Relaxed crystal structures

Pr2CBr (P63/mmc), relaxed in r2SCAN:
{"group": "P6_3/mmc", "cell": {"a": 3.848, "c": 14.975}, "sites": [["Pr", "4f", "1/3", "2/3", 0.5925], ["C", "2a", 0, 0, 0], ["Br", "2c", "1/3", "2/3", 0.25]]}

Sc2NBr (P63/mmc), relaxed in r2SCAN:
{"group": "P6_3/mmc", "cell": {"a": 3.391, "c": 12.847}, "sites": [["Sc", "4f", "1/3", "2/3", 0.5843], ["N", "2a", 0, 0, 0], ["Br", "2c", "1/3", "2/3", 0.25]]}

Sc2CBr (R-3m), relaxed in r2SCAN:
{"group": "R-3m", "cell": {"a": 3.476, "c": 19.648}, "sites": [["Sc", "6c", 0, 0, 0.2761], ["C", "3a", 0, 0, 0], ["Br", "3b", 0, 0, 0.5]]}

Sc2CBr (P63/mmc), relaxed in r2SCAN:
{"group": "P6_3/mmc", "cell": {"a": 3.442, "c": 13.486}, "sites": [["Sc", "4f", "1/3", "2/3", 0.5855], ["C", "2a", 0, 0, 0], ["Br", "2b", 0, 0, 0.25]]}

Lu2CBr (P63/mmc), relaxed in r2SCAN:
{"group": "P6_3/mmc", "cell": {"a": 3.595, "c": 13.651}, "sites": [["Lu", "4f", "1/3", "2/3", 0.5889], ["C", "2a", 0, 0, 0], ["Br", "2c", "1/3", "2/3", 0.25]]}

Th2CBr (P63/mmc), relaxed in r2SCAN:
{"group": "P6_3/mmc", "cell": {"a": 3.721, "c": 15.582}, "sites": [["Th", "4f", "1/3", "2/3", 0.5911], ["C", "2a", 0, 0, 0], ["Br", "2c", "1/3", "2/3", 0.25]]}

Sc2CBr (R3m), relaxed in r2SCAN:
{"group": "R3m", "cell": {"a": 3.459, "c": 19.852}, "sites": [["Sc", "3a", 0, 0, 0.391], ["Sc", "3a", 0, 0, 0.6092], ["C", "3a", 0, 0, 0.0031], ["Br", "3a", 0, 0, 0.8317]]}
